Relaxed structures: P6422 TaSi2(10-10) on P42/mnm SnO2(100)

1 cell of TaSi2(10-10) on 2 of SnO2(100), with [1-210] along [010]; the film is strained by −0.3% and −2.2% in the plane and +0.8% along its normal. The learned potential PET-MAD placed the film on the substrate, for up to three pairs of terminations. DFT then relaxed up to 6 Å on each side of the interface, with the rest of the substrate held and the rest of the film rigid, and the same atoms of each slab alone.

The interface (32 O, 18 Si, 16 Sn and 9 Ta atoms), relaxed in r2SCAN+rVV10:
75
Lattice="0 4.7519 0 -6.4097 0 0 0 0 44.8" pbc="T T F"
O -3.206 1.725 6.83
O -0.001 1.725 6.83
Sn -4.808 2.321 7.864
Sn -1.603 2.321 7.864
O -3.205 3.425 8.723
O 0 3.425 8.723
O -4.809 0.973 9.381
O -1.604 0.973 9.381
Sn -3.206 0.005 10.266
Sn -0.001 0.005 10.266
O -4.809 3.822 11.174
O -1.604 3.822 11.174
O -3.205 1.451 11.725
O 0 1.451 11.725
Sn -4.807 2.376 12.638
Sn -1.602 2.376 12.638
O -3.205 3.3 13.561
O 0 3.3 13.561
O -4.807 0.923 14.09
O -1.602 0.923 14.09
Sn -3.205 0 15.014
Sn 0 0 15.014
O -4.807 3.828 15.937
O -1.602 3.828 15.937
O -3.205 1.452 16.466
O 0 1.452 16.466
Sn -4.807 2.376 17.39
Sn -1.602 2.376 17.39
O -3.205 3.3 18.313
O 0 3.3 18.313
O -4.807 0.923 18.842
O -1.602 0.923 18.842
Sn -3.205 0 19.766
Sn 0 0 19.766
O -4.809 3.837 20.688
O -1.603 3.834 20.69
O -3.209 1.45 21.223
O -0.001 1.485 21.179
Sn -4.812 2.367 22.127
Sn -1.607 2.385 22.136
O -6.396 3.261 23.079
O -3.233 3.302 23.065
O -1.55 0.818 23.466
O -4.871 0.869 23.577
Sn -3.21 0.086 24.507
Sn -0.025 4.679 24.532
O -1.671 3.273 25.194
O -4.746 3.483 25.436
Ta -2.312 2.114 26.51
Si -0.307 0.77 27.102
Si -4.585 3.191 27.072
Si -2.448 4.415 27.836
Ta -4.591 0.859 28.544
Ta -0.306 3.138 28.568
Si -2.451 1.993 29.343
Si -0.319 0.853 29.951
Si -4.569 3.137 29.951
Ta -2.445 4.37 30.636
Si -4.591 0.875 31.246
Si -0.306 3.111 31.252
Si -2.447 1.994 31.936
Ta -0.307 0.804 32.696
Ta -4.589 3.181 32.697
Si -2.446 4.368 33.465
Si -4.569 0.762 34.091
Si -0.326 3.223 34.093
Ta -2.45 1.993 34.743
Si -0.31 0.718 35.374
Si -4.586 3.268 35.375
Si -2.449 4.365 36.208
Ta -4.606 0.873 36.8
Ta -0.287 3.115 36.802
Si -2.448 1.995 37.554
Si -0.529 0.616 38.011
Si -4.355 3.375 38.015

The strained slab of P6422 TaSi2(10-10) alone (18 Si and 9 Ta atoms), relaxed in r2SCAN+rVV10:
27
Lattice="0 4.7519 0 -6.4097 0 0 0 0 25.6" pbc="T T F"
Ta -2.479 2.034 7.119
Si -0.272 0.993 7.436
Si -4.685 3.079 7.437
Si -2.479 4.41 8.123
Ta -4.608 0.829 8.936
Ta -0.349 3.242 8.936
Si -2.478 2.035 9.747
Si -0.355 0.91 10.31
Si -4.603 3.16 10.311
Ta -2.479 4.411 11.025
Si -4.628 0.909 11.643
Si -0.33 3.16 11.643
Si -2.479 2.035 12.339
Ta -0.338 0.845 13.086
Ta -4.62 3.223 13.088
Si -2.477 4.41 13.855
Si -4.599 0.803 14.481
Si -0.356 3.265 14.484
Ta -2.48 2.034 15.134
Si -0.34 0.76 15.765
Si -4.617 3.31 15.766
Si -2.48 4.407 16.599
Ta -4.637 0.914 17.19
Ta -0.318 3.156 17.193
Si -2.478 2.037 17.945
Si -0.559 0.657 18.401
Si -4.386 3.417 18.406

The interface (32 O, 18 Si, 16 Sn and 9 Ta atoms), relaxed in r2SCAN+rVV10:
75
Lattice="0 4.7519 0 -6.4097 0 0 0 0 44.8" pbc="T T F"
O -3.206 1.725 6.619
O -0.001 1.725 6.619
Sn -4.808 2.321 7.654
Sn -1.603 2.321 7.654
O -3.205 3.425 8.513
O 0 3.425 8.513
O -4.809 0.973 9.171
O -1.604 0.973 9.171
Sn -3.206 0.005 10.056
Sn -0.001 0.005 10.056
O -4.809 3.822 10.963
O -1.604 3.822 10.963
O -3.205 1.451 11.515
O 0 1.451 11.515
Sn -4.807 2.376 12.427
Sn -1.602 2.376 12.427
O -3.205 3.3 13.351
O 0 3.3 13.351
O -4.807 0.923 13.88
O -1.602 0.923 13.88
Sn -3.205 0 14.803
Sn 0 0 14.803
O -4.807 3.828 15.727
O -1.602 3.828 15.727
O -3.205 1.452 16.256
O 0 1.452 16.256
Sn -4.807 2.376 17.179
Sn -1.602 2.376 17.179
O -3.205 3.3 18.103
O 0 3.3 18.103
O -4.807 0.923 18.632
O -1.602 0.923 18.632
Sn -3.205 0 19.555
Sn 0 0 19.555
O -4.81 3.848 20.513
O -1.605 3.843 20.486
O -6.394 1.468 20.991
O -3.234 1.483 20.966
Sn -1.62 2.36 21.892
Sn -4.808 2.366 21.95
O -3.199 3.238 22.918
O -0.031 3.242 22.893
O -1.632 0.849 23.235
O -4.794 0.867 23.401
Sn -0.018 4.747 24.258
Sn -3.193 4.73 24.362
O -4.926 3.446 25.19
O -1.173 2.666 26.283
Si -0.533 1.174 26.544
Si -4.711 3.255 26.816
Si -2.936 0.094 27.261
Ta -0.783 3.643 28.112
Ta -5.073 1.11 28.255
Si -2.949 2.441 28.904
Si -0.847 1.298 29.518
Si -5.098 3.498 29.603
Ta -2.96 0.047 30.242
Si -5.106 1.267 30.905
Si -0.827 3.543 30.883
Si -2.962 2.409 31.537
Ta -0.823 1.22 32.318
Ta -5.104 3.597 32.32
Si -2.962 0.034 33.081
Si -5.108 1.163 33.73
Si -0.821 3.655 33.731
Ta -2.965 2.409 34.349
Si -0.834 1.188 35.072
Si -5.096 3.629 35.072
Si -2.964 0.032 35.62
Ta -5.085 1.207 36.436
Ta -0.843 3.612 36.443
Si -2.965 2.406 37.268
Si -0.739 1.141 37.935
Si -5.168 3.674 37.927
Ta -2.953 0.029 38.225

The strained slab of P6422 TaSi2(10-10) alone (18 Si and 9 Ta atoms), relaxed in r2SCAN+rVV10:
27
Lattice="0 4.7519 0 -6.4097 0 0 0 0 25.6" pbc="T T F"
Si -1.092 1.349 7.118
Si -4.878 3.397 7.119
Si -2.985 4.749 7.639
Ta -5.159 1.123 8.356
Ta -0.812 3.623 8.356
Si -2.986 2.373 9.028
Si -0.871 1.263 9.757
Si -5.099 3.483 9.758
Ta -2.985 4.75 10.455
Si -5.121 1.243 11.063
Si -0.848 3.507 11.064
Si -2.986 2.374 11.727
Ta -0.844 1.186 12.505
Ta -5.126 3.564 12.506
Si -2.984 0 13.268
Si -5.129 1.129 13.916
Si -0.842 3.621 13.917
Ta -2.987 2.375 14.536
Si -0.856 1.155 15.258
Si -5.118 3.595 15.258
Si -2.986 4.75 15.806
Ta -5.107 1.173 16.623
Ta -0.865 3.578 16.629
Si -2.987 2.372 17.454
Si -0.761 1.107 18.121
Si -5.189 3.64 18.113
Ta -2.974 4.748 18.411
